Relaxed surfaces of TlFeB2O6 (R-3)

Miller indices refer to the conventional cell with roughly a = 4.9 Å, c = 15.5 Å. A slab's termination, or an adsorbate's site, needn't be the most stable one. Unless it was free, the lattice is the bulk crystal's, which may come from another functional.

A (10-14) slab (8 B, 4 Fe, 24 O and 4 Tl atoms), relaxed in r2SCAN:
40
Lattice="4.8042 0 0 -0.003 7.5351 0 0 0 24.6572" pbc="T T F"
O 3.045 7.016 7.242
O 1.498 3.317 7.433
B 2.472 0.477 7.962
O 1.083 0.611 7.985
O 3.718 4.038 8.001
B 2.34 4.131 8.101
Tl 4.767 6.125 8.145
Fe 0.088 2.379 8.231
O 3.238 1.351 8.738
O 1.797 5.117 8.958
O 0.582 2.653 10.087
O 3.99 6.408 10.276
Tl 2.447 1.612 10.882
B 4.791 3.607 10.894
O 3.419 3.675 10.937
Fe 2.376 5.408 10.89
O 1.36 7.155 10.878
B 4.795 7.233 11.019
O 0.769 4.44 11.644
O 4.244 0.645 11.845
O 2.958 5.74 12.812
O 1.628 1.944 13.012
B 2.403 6.687 13.638
O 3.782 2.709 13.72
Fe 0.021 0.977 13.766
B 2.41 2.778 13.762
Tl 4.755 4.772 13.775
O 1.034 6.765 13.778
O 3.208 7.512 14.38
O 1.815 3.731 14.569
O 0.6 1.267 15.698
O 3.964 5.032 15.918
Fe 2.309 4.005 16.425
Tl 2.435 0.259 16.511
B 0.057 2.254 16.556
O 3.483 2.346 16.656
O 1.314 5.773 16.671
B 4.729 5.906 16.695
O 0.9 3.067 17.223
O 4.153 6.903 17.415

A (10-14) slab with H2O added as an adsorbate (16 B, 8 Fe, 2 H, 49 O and 8 Tl atoms), relaxed in r2SCAN with the first 56 atoms held:
83
Lattice="4.8012 7.5351 0 -4.8072 7.5351 0 0 0 24.6572" pbc="T T F"
O -1.759 7.016 5.992
O 3.045 7.016 5.992
O 1.498 3.317 6.183
O 1.495 10.852 6.183
B -2.335 8.013 6.712
B 2.469 8.013 6.712
O -3.724 8.146 6.735
O 1.08 8.146 6.735
O -1.086 4.038 6.751
O -1.089 11.573 6.751
B -2.464 4.131 6.851
B 2.34 4.131 6.851
Tl -0.038 6.125 6.895
Tl -0.041 13.66 6.895
Fe 0.088 2.379 6.981
Fe 0.085 9.914 6.981
O -1.57 8.887 7.488
O 3.234 8.887 7.488
O -3.007 5.117 7.708
O 1.797 5.117 7.708
O 0.582 2.653 8.837
O 0.579 10.188 8.837
O -0.814 6.408 9.026
O 3.99 6.408 9.026
B -0.013 3.607 9.644
Fe -2.428 5.408 9.64
Fe 2.376 5.408 9.64
O -3.445 7.155 9.628
O 1.36 7.155 9.628
Tl -2.361 9.147 9.632
Tl 2.444 9.147 9.632
B -0.016 11.142 9.644
O -1.385 3.675 9.687
O -1.388 11.21 9.687
B -0.009 7.233 9.769
B -0.012 14.768 9.769
O 0.769 4.44 10.394
O 0.766 11.975 10.394
O -0.564 8.18 10.595
O 4.24 8.18 10.595
O -1.847 5.74 11.562
O 2.958 5.74 11.562
O -3.179 9.479 11.762
O 1.625 9.479 11.762
B -2.401 6.687 12.388
B 2.403 6.687 12.388
Fe 0.021 0.977 12.516
O -1.022 2.709 12.47
Tl -0.05 4.772 12.525
O -3.77 6.765 12.528
O 1.034 6.765 12.528
Fe 0.018 8.512 12.516
O -1.025 10.244 12.47
B -2.398 10.313 12.512
B 2.407 10.313 12.512
Tl -0.053 12.307 12.525
O -1.593 7.506 13.134
O 3.202 7.52 13.127
O 1.813 3.713 13.346
O 1.81 11.257 13.327
O 0.611 8.815 14.445
O 0.549 1.227 14.465
O -0.847 12.612 14.585
O -0.867 5.021 14.695
Fe -2.511 3.995 15.168
Tl -2.391 7.797 15.245
Tl 2.42 7.769 15.24
B 0.011 2.226 15.306
Fe 2.299 4.005 15.298
B 0.034 9.776 15.293
O -1.373 2.318 15.409
O -3.501 5.771 15.408
O 1.281 5.788 15.429
O -1.343 9.835 15.37
B -0.084 13.44 15.394
B -0.107 5.911 15.459
O 0.844 3.036 15.976
O 0.82 10.631 15.997
O 4.116 6.831 16.202
O -0.685 6.909 16.175
H -0.732 11.427 17.127
O -1.588 11.89 17.2
H -1.365 12.837 17.263

A (10-14) slab with H2O added as an adsorbate (16 B, 8 Fe, 2 H, 49 O and 8 Tl atoms), relaxed in r2SCAN with the first 56 atoms held:
83
Lattice="4.8012 7.5351 0 -4.8072 7.5351 0 0 0 24.6572" pbc="T T F"
O -1.759 7.016 5.992
O 3.045 7.016 5.992
O 1.498 3.317 6.183
O 1.495 10.852 6.183
B -2.335 8.013 6.712
B 2.469 8.013 6.712
O -3.724 8.146 6.735
O 1.08 8.146 6.735
O -1.086 4.038 6.751
O -1.089 11.573 6.751
B -2.464 4.131 6.851
B 2.34 4.131 6.851
Tl -0.038 6.125 6.895
Tl -0.041 13.66 6.895
Fe 0.088 2.379 6.981
Fe 0.085 9.914 6.981
O -1.57 8.887 7.488
O 3.234 8.887 7.488
O -3.007 5.117 7.708
O 1.797 5.117 7.708
O 0.582 2.653 8.837
O 0.579 10.188 8.837
O -0.814 6.408 9.026
O 3.99 6.408 9.026
B -0.013 3.607 9.644
Fe -2.428 5.408 9.64
Fe 2.376 5.408 9.64
O -3.445 7.155 9.628
O 1.36 7.155 9.628
Tl -2.361 9.147 9.632
Tl 2.444 9.147 9.632
B -0.016 11.142 9.644
O -1.385 3.675 9.687
O -1.388 11.21 9.687
B -0.009 7.233 9.769
B -0.012 14.768 9.769
O 0.769 4.44 10.394
O 0.766 11.975 10.394
O -0.564 8.18 10.595
O 4.24 8.18 10.595
O -1.847 5.74 11.562
O 2.958 5.74 11.562
O -3.179 9.479 11.762
O 1.625 9.479 11.762
B -2.401 6.687 12.388
B 2.403 6.687 12.388
Fe 0.021 0.977 12.516
O -1.022 2.709 12.47
Tl -0.05 4.772 12.525
O -3.77 6.765 12.528
O 1.034 6.765 12.528
Fe 0.018 8.512 12.516
O -1.025 10.244 12.47
B -2.398 10.313 12.512
B 2.407 10.313 12.512
Tl -0.053 12.307 12.525
O -1.597 7.504 13.145
O 3.208 7.503 13.139
O 1.819 3.734 13.317
O 1.815 11.267 13.321
O 0.595 1.287 14.41
O 0.6 8.817 14.442
O -0.804 5.005 14.68
O -0.827 12.564 14.666
Fe -2.483 4.007 15.172
Fe 2.329 3.99 15.16
Tl 2.43 7.787 15.248
B 0.054 2.254 15.26
Tl -2.326 7.792 15.338
B 0.069 9.8 15.308
O -1.324 2.324 15.415
O -3.473 5.759 15.421
O 1.369 5.75 15.395
B -0.026 5.884 15.443
O -1.308 9.896 15.413
B -0.054 13.414 15.451
O 0.89 3.059 15.97
O 0.915 10.601 15.985
O -0.571 6.88 16.163
O 4.155 6.855 16.204
H -4.298 7.721 17.13
H -3.636 9.136 17.328
O -3.449 8.182 17.368

A (10-14) slab with NH3 added as an adsorbate (16 B, 8 Fe, 3 H, 1 N, 48 O and 8 Tl atoms), relaxed in r2SCAN with the first 56 atoms held:
84
Lattice="4.8012 7.5351 0 -4.8072 7.5351 0 0 0 24.6572" pbc="T T F"
O -1.759 7.016 5.992
O 3.045 7.016 5.992
O 1.498 3.317 6.183
O 1.495 10.852 6.183
B -2.335 8.013 6.712
B 2.469 8.013 6.712
O -3.724 8.146 6.735
O 1.08 8.146 6.735
O -1.086 4.038 6.751
O -1.089 11.573 6.751
B -2.464 4.131 6.851
B 2.34 4.131 6.851
Tl -0.038 6.125 6.895
Tl -0.041 13.66 6.895
Fe 0.088 2.379 6.981
Fe 0.085 9.914 6.981
O -1.57 8.887 7.488
O 3.234 8.887 7.488
O -3.007 5.117 7.708
O 1.797 5.117 7.708
O 0.582 2.653 8.837
O 0.579 10.188 8.837
O -0.814 6.408 9.026
O 3.99 6.408 9.026
B -0.013 3.607 9.644
Fe -2.428 5.408 9.64
Fe 2.376 5.408 9.64
O -3.445 7.155 9.628
O 1.36 7.155 9.628
Tl -2.361 9.147 9.632
Tl 2.444 9.147 9.632
B -0.016 11.142 9.644
O -1.385 3.675 9.687
O -1.388 11.21 9.687
B -0.009 7.233 9.769
B -0.012 14.768 9.769
O 0.769 4.44 10.394
O 0.766 11.975 10.394
O -0.564 8.18 10.595
O 4.24 8.18 10.595
O -1.847 5.74 11.562
O 2.958 5.74 11.562
O -3.179 9.479 11.762
O 1.625 9.479 11.762
B -2.401 6.687 12.388
B 2.403 6.687 12.388
Fe 0.021 0.977 12.516
O -1.022 2.709 12.47
Tl -0.05 4.772 12.525
O -3.77 6.765 12.528
O 1.034 6.765 12.528
Fe 0.018 8.512 12.516
O -1.025 10.244 12.47
B -2.398 10.313 12.512
B 2.407 10.313 12.512
Tl -0.053 12.307 12.525
O -1.593 7.506 13.133
O 3.205 7.517 13.126
O 1.817 3.716 13.345
O 1.809 11.259 13.325
O 0.616 8.798 14.441
O 0.561 1.247 14.455
O -0.842 12.606 14.612
O -0.868 5.026 14.69
Fe -2.508 3.993 15.167
Tl -2.393 7.792 15.236
Tl 2.43 7.773 15.232
B 0.025 2.234 15.313
Fe 2.315 4.015 15.303
B 0.043 9.762 15.292
O -1.357 2.331 15.41
O -3.497 5.767 15.429
O 1.276 5.794 15.429
O -1.333 9.819 15.369
B -0.081 13.447 15.413
B -0.11 5.914 15.459
O 0.86 3.025 16.007
O 0.845 10.604 15.991
O -0.695 6.9 16.189
O 4.137 6.874 16.184
H -0.754 11.402 17.279
N -1.673 11.842 17.285
H 3.24 5.284 17.538
H -2.271 11.37 17.952

A (10-14) slab with NH3 added as an adsorbate (16 B, 8 Fe, 3 H, 1 N, 48 O and 8 Tl atoms), relaxed in r2SCAN with the first 56 atoms held:
84
Lattice="4.8012 7.5351 0 -4.8072 7.5351 0 0 0 24.6572" pbc="T T F"
O -1.759 7.016 5.992
O 3.045 7.016 5.992
O 1.498 3.317 6.183
O 1.495 10.852 6.183
B -2.335 8.013 6.712
B 2.469 8.013 6.712
O -3.724 8.146 6.735
O 1.08 8.146 6.735
O -1.086 4.038 6.751
O -1.089 11.573 6.751
B -2.464 4.131 6.851
B 2.34 4.131 6.851
Tl -0.038 6.125 6.895
Tl -0.041 13.66 6.895
Fe 0.088 2.379 6.981
Fe 0.085 9.914 6.981
O -1.57 8.887 7.488
O 3.234 8.887 7.488
O -3.007 5.117 7.708
O 1.797 5.117 7.708
O 0.582 2.653 8.837
O 0.579 10.188 8.837
O -0.814 6.408 9.026
O 3.99 6.408 9.026
B -0.013 3.607 9.644
Fe -2.428 5.408 9.64
Fe 2.376 5.408 9.64
O -3.445 7.155 9.628
O 1.36 7.155 9.628
Tl -2.361 9.147 9.632
Tl 2.444 9.147 9.632
B -0.016 11.142 9.644
O -1.385 3.675 9.687
O -1.388 11.21 9.687
B -0.009 7.233 9.769
B -0.012 14.768 9.769
O 0.769 4.44 10.394
O 0.766 11.975 10.394
O -0.564 8.18 10.595
O 4.24 8.18 10.595
O -1.847 5.74 11.562
O 2.958 5.74 11.562
O -3.179 9.479 11.762
O 1.625 9.479 11.762
B -2.401 6.687 12.388
B 2.403 6.687 12.388
Fe 0.021 0.977 12.516
O -1.022 2.709 12.47
Tl -0.05 4.772 12.525
O -3.77 6.765 12.528
O 1.034 6.765 12.528
Fe 0.018 8.512 12.516
O -1.025 10.244 12.47
B -2.398 10.313 12.512
B 2.407 10.313 12.512
Tl -0.053 12.307 12.525
O 3.208 7.505 13.136
O -1.598 7.501 13.155
O 1.819 3.736 13.311
O 1.814 11.264 13.323
O 0.586 1.292 14.409
O 0.605 8.813 14.446
O -0.801 5.005 14.677
O -0.824 12.565 14.654
Fe 2.332 3.992 15.15
Fe -2.479 4.004 15.17
Tl 2.443 7.786 15.245
B 0.058 2.256 15.269
Tl -2.329 7.798 15.331
B 0.079 9.802 15.309
O -1.32 2.329 15.433
O -3.474 5.745 15.433
O 1.373 5.747 15.393
O -1.296 9.908 15.408
B -0.021 5.875 15.453
B -0.055 13.411 15.45
O 0.898 3.067 15.965
O 0.926 10.592 16
O -0.577 6.849 16.194
O 4.15 6.844 16.206
H -4.156 7.7 17.363
N -3.25 8.172 17.439
H -3.377 9.169 17.571
H -2.677 7.766 18.167

A (10-14) slab (16 B, 8 Fe, 48 O and 8 Tl atoms), relaxed in HSE06+D4 with the first 56 atoms held:
80
Lattice="4.8012 7.5351 0 -4.8072 7.5351 0 0 0 24.6572" pbc="T T F"
O -1.759 7.016 5.992
O 3.045 7.016 5.992
O 1.498 3.317 6.183
O 1.495 10.852 6.183
B -2.335 8.013 6.712
B 2.469 8.013 6.712
O -3.724 8.146 6.735
O 1.08 8.146 6.735
O -1.086 4.038 6.751
O -1.089 11.573 6.751
B -2.464 4.131 6.851
B 2.34 4.131 6.851
Tl -0.038 6.125 6.895
Tl -0.041 13.66 6.895
Fe 0.088 2.379 6.981
Fe 0.085 9.914 6.981
O -1.57 8.887 7.488
O 3.234 8.887 7.488
O -3.007 5.117 7.708
O 1.797 5.117 7.708
O 0.582 2.653 8.837
O 0.579 10.188 8.837
O -0.814 6.408 9.026
O 3.99 6.408 9.026
B -0.013 3.607 9.644
Fe -2.428 5.408 9.64
Fe 2.376 5.408 9.64
O -3.445 7.155 9.628
O 1.36 7.155 9.628
Tl -2.361 9.147 9.632
Tl 2.444 9.147 9.632
B -0.016 11.142 9.644
O -1.385 3.675 9.687
O -1.388 11.21 9.687
B -0.009 7.233 9.769
B -0.012 14.768 9.769
O 0.769 4.44 10.394
O 0.766 11.975 10.394
O -0.564 8.18 10.595
O 4.24 8.18 10.595
O -1.847 5.74 11.562
O 2.958 5.74 11.562
O -3.179 9.479 11.762
O 1.625 9.479 11.762
B -2.401 6.687 12.388
B 2.403 6.687 12.388
Fe 0.021 0.977 12.516
O -1.022 2.709 12.47
Tl -0.05 4.772 12.525
O -3.77 6.765 12.528
O 1.034 6.765 12.528
Fe 0.018 8.512 12.516
O -1.025 10.244 12.47
B -2.398 10.313 12.512
B 2.407 10.313 12.512
Tl -0.053 12.307 12.525
O -1.599 7.514 13.123
O 3.205 7.514 13.123
O 1.808 3.737 13.299
O 1.805 11.272 13.299
O 0.615 1.269 14.448
O 0.612 8.805 14.448
O -0.839 5.03 14.624
O -0.842 12.566 14.624
Fe -2.501 4.011 15.145
Fe 2.304 4.011 15.145
Tl -2.375 7.799 15.219
Tl 2.43 7.799 15.219
B 0.056 2.265 15.285
B 0.053 9.8 15.285
O -1.321 2.346 15.371
O -3.502 5.79 15.383
O 1.302 5.79 15.383
B -0.083 5.911 15.403
O -1.324 9.881 15.371
B -0.086 13.446 15.403
O 0.891 3.09 15.942
O 0.888 10.625 15.942
O -0.687 6.896 16.112
O 4.117 6.896 16.112

A (10-14) slab with H2O added as an adsorbate (16 B, 8 Fe, 2 H, 49 O and 8 Tl atoms), relaxed in HSE06+D4 with the first 56 atoms held:
83
Lattice="4.8012 7.5351 0 -4.8072 7.5351 0 0 0 24.6572" pbc="T T F"
O -1.759 7.016 5.992
O 3.045 7.016 5.992
O 1.498 3.317 6.183
O 1.495 10.852 6.183
B -2.335 8.013 6.712
B 2.469 8.013 6.712
O -3.724 8.146 6.735
O 1.08 8.146 6.735
O -1.086 4.038 6.751
O -1.089 11.573 6.751
B -2.464 4.131 6.851
B 2.34 4.131 6.851
Tl -0.038 6.125 6.895
Tl -0.041 13.66 6.895
Fe 0.088 2.379 6.981
Fe 0.085 9.914 6.981
O -1.57 8.887 7.488
O 3.234 8.887 7.488
O -3.007 5.117 7.708
O 1.797 5.117 7.708
O 0.582 2.653 8.837
O 0.579 10.188 8.837
O -0.814 6.408 9.026
O 3.99 6.408 9.026
B -0.013 3.607 9.644
Fe -2.428 5.408 9.64
Fe 2.376 5.408 9.64
O -3.445 7.155 9.628
O 1.36 7.155 9.628
Tl -2.361 9.147 9.632
Tl 2.444 9.147 9.632
B -0.016 11.142 9.644
O -1.385 3.675 9.687
O -1.388 11.21 9.687
B -0.009 7.233 9.769
B -0.012 14.768 9.769
O 0.769 4.44 10.394
O 0.766 11.975 10.394
O -0.564 8.18 10.595
O 4.24 8.18 10.595
O -1.847 5.74 11.562
O 2.958 5.74 11.562
O -3.179 9.479 11.762
O 1.625 9.479 11.762
B -2.401 6.687 12.388
B 2.403 6.687 12.388
Fe 0.021 0.977 12.516
O -1.022 2.709 12.47
Tl -0.05 4.772 12.525
O -3.77 6.765 12.528
O 1.034 6.765 12.528
Fe 0.018 8.512 12.516
O -1.025 10.244 12.47
B -2.398 10.313 12.512
B 2.407 10.313 12.512
Tl -0.053 12.307 12.525
O -1.596 7.507 13.127
O 3.2 7.52 13.122
O 1.804 3.718 13.327
O 1.802 11.263 13.308
O 0.625 8.815 14.44
O 0.562 1.229 14.462
O -0.845 12.608 14.544
O -0.868 5.018 14.647
Fe -2.516 3.998 15.139
Tl -2.396 7.798 15.203
Tl 2.417 7.769 15.199
B 0.007 2.236 15.284
Fe 2.292 4.006 15.264
O -1.347 9.825 15.333
B 0.028 9.78 15.269
O -1.377 2.313 15.375
O -3.513 5.781 15.379
O 1.267 5.805 15.391
B -0.119 5.913 15.415
B -0.092 13.441 15.355
O 0.829 3.059 15.943
O 0.805 10.646 15.965
O 4.084 6.825 16.149
O -0.722 6.898 16.123
H -0.716 11.426 17.057
O -1.572 11.886 17.141
H -1.359 12.833 17.209

A (10-14) slab with H2O added as an adsorbate (16 B, 8 Fe, 2 H, 49 O and 8 Tl atoms), relaxed in HSE06+D4 with the first 56 atoms held:
83
Lattice="4.8012 7.5351 0 -4.8072 7.5351 0 0 0 24.6572" pbc="T T F"
O -1.759 7.016 5.992
O 3.045 7.016 5.992
O 1.498 3.317 6.183
O 1.495 10.852 6.183
B -2.335 8.013 6.712
B 2.469 8.013 6.712
O -3.724 8.146 6.735
O 1.08 8.146 6.735
O -1.086 4.038 6.751
O -1.089 11.573 6.751
B -2.464 4.131 6.851
B 2.34 4.131 6.851
Tl -0.038 6.125 6.895
Tl -0.041 13.66 6.895
Fe 0.088 2.379 6.981
Fe 0.085 9.914 6.981
O -1.57 8.887 7.488
O 3.234 8.887 7.488
O -3.007 5.117 7.708
O 1.797 5.117 7.708
O 0.582 2.653 8.837
O 0.579 10.188 8.837
O -0.814 6.408 9.026
O 3.99 6.408 9.026
B -0.013 3.607 9.644
Fe -2.428 5.408 9.64
Fe 2.376 5.408 9.64
O -3.445 7.155 9.628
O 1.36 7.155 9.628
Tl -2.361 9.147 9.632
Tl 2.444 9.147 9.632
B -0.016 11.142 9.644
O -1.385 3.675 9.687
O -1.388 11.21 9.687
B -0.009 7.233 9.769
B -0.012 14.768 9.769
O 0.769 4.44 10.394
O 0.766 11.975 10.394
O -0.564 8.18 10.595
O 4.24 8.18 10.595
O -1.847 5.74 11.562
O 2.958 5.74 11.562
O -3.179 9.479 11.762
O 1.625 9.479 11.762
B -2.401 6.687 12.388
B 2.403 6.687 12.388
Fe 0.021 0.977 12.516
O -1.022 2.709 12.47
Tl -0.05 4.772 12.525
O -3.77 6.765 12.528
O 1.034 6.765 12.528
Fe 0.018 8.512 12.516
O -1.025 10.244 12.47
B -2.398 10.313 12.512
B 2.407 10.313 12.512
Tl -0.053 12.307 12.525
O -1.6 7.505 13.142
O 3.206 7.504 13.134
O 1.812 3.74 13.297
O 1.807 11.273 13.301
O 0.607 1.293 14.396
O 0.619 8.817 14.439
O -0.799 4.998 14.638
O -0.826 12.56 14.626
Fe -2.486 4.009 15.143
Fe 2.326 3.99 15.132
B 0.052 2.261 15.232
Tl 2.43 7.786 15.205
Tl -2.326 7.794 15.299
B 0.07 9.808 15.284
O -1.326 2.318 15.378
O -3.482 5.767 15.383
O 1.362 5.761 15.364
B -0.031 5.882 15.403
O -1.307 9.892 15.377
B -0.059 13.417 15.407
O 0.881 3.071 15.94
O 0.906 10.62 15.954
O -0.597 6.87 16.112
O 4.133 6.855 16.146
H -4.314 7.715 17.061
O -3.467 8.178 17.291
H -3.655 9.13 17.268

A (10-14) slab with NH3 added as an adsorbate (16 B, 8 Fe, 3 H, 1 N, 48 O and 8 Tl atoms), relaxed in HSE06+D4 with the first 56 atoms held:
84
Lattice="4.8012 7.5351 0 -4.8072 7.5351 0 0 0 24.6572" pbc="T T F"
O -1.759 7.016 5.992
O 3.045 7.016 5.992
O 1.498 3.317 6.183
O 1.495 10.852 6.183
B -2.335 8.013 6.712
B 2.469 8.013 6.712
O -3.724 8.146 6.735
O 1.08 8.146 6.735
O -1.086 4.038 6.751
O -1.089 11.573 6.751
B -2.464 4.131 6.851
B 2.34 4.131 6.851
Tl -0.038 6.125 6.895
Tl -0.041 13.66 6.895
Fe 0.088 2.379 6.981
Fe 0.085 9.914 6.981
O -1.57 8.887 7.488
O 3.234 8.887 7.488
O -3.007 5.117 7.708
O 1.797 5.117 7.708
O 0.582 2.653 8.837
O 0.579 10.188 8.837
O -0.814 6.408 9.026
O 3.99 6.408 9.026
B -0.013 3.607 9.644
Fe -2.428 5.408 9.64
Fe 2.376 5.408 9.64
O -3.445 7.155 9.628
O 1.36 7.155 9.628
Tl -2.361 9.147 9.632
Tl 2.444 9.147 9.632
B -0.016 11.142 9.644
O -1.385 3.675 9.687
O -1.388 11.21 9.687
B -0.009 7.233 9.769
B -0.012 14.768 9.769
O 0.769 4.44 10.394
O 0.766 11.975 10.394
O -0.564 8.18 10.595
O 4.24 8.18 10.595
O -1.847 5.74 11.562
O 2.958 5.74 11.562
O -3.179 9.479 11.762
O 1.625 9.479 11.762
B -2.401 6.687 12.388
B 2.403 6.687 12.388
Fe 0.021 0.977 12.516
O -1.022 2.709 12.47
Tl -0.05 4.772 12.525
O -3.77 6.765 12.528
O 1.034 6.765 12.528
Fe 0.018 8.512 12.516
O -1.025 10.244 12.47
B -2.398 10.313 12.512
B 2.407 10.313 12.512
Tl -0.053 12.307 12.525
O -1.596 7.507 13.127
O 3.203 7.518 13.12
O 1.807 3.722 13.324
O 1.801 11.265 13.305
O 0.627 8.802 14.436
O 0.574 1.249 14.45
O -0.869 5.023 14.644
O -0.839 12.601 14.572
Fe -2.515 3.997 15.138
Tl -2.397 7.796 15.195
Tl 2.423 7.775 15.19
B 0.019 2.244 15.287
Fe 2.306 4.019 15.267
O -1.337 9.814 15.338
B 0.038 9.77 15.27
O -1.364 2.325 15.375
O -3.509 5.781 15.398
O 1.261 5.814 15.388
B -0.123 5.916 15.416
B -0.09 13.45 15.372
O 0.842 3.049 15.971
O 0.832 10.621 15.96
O -0.731 6.891 16.137
O 4.103 6.869 16.13
H -0.792 11.399 17.25
N -1.699 11.86 17.236
H 3.236 5.305 17.462
H -2.313 11.422 17.91
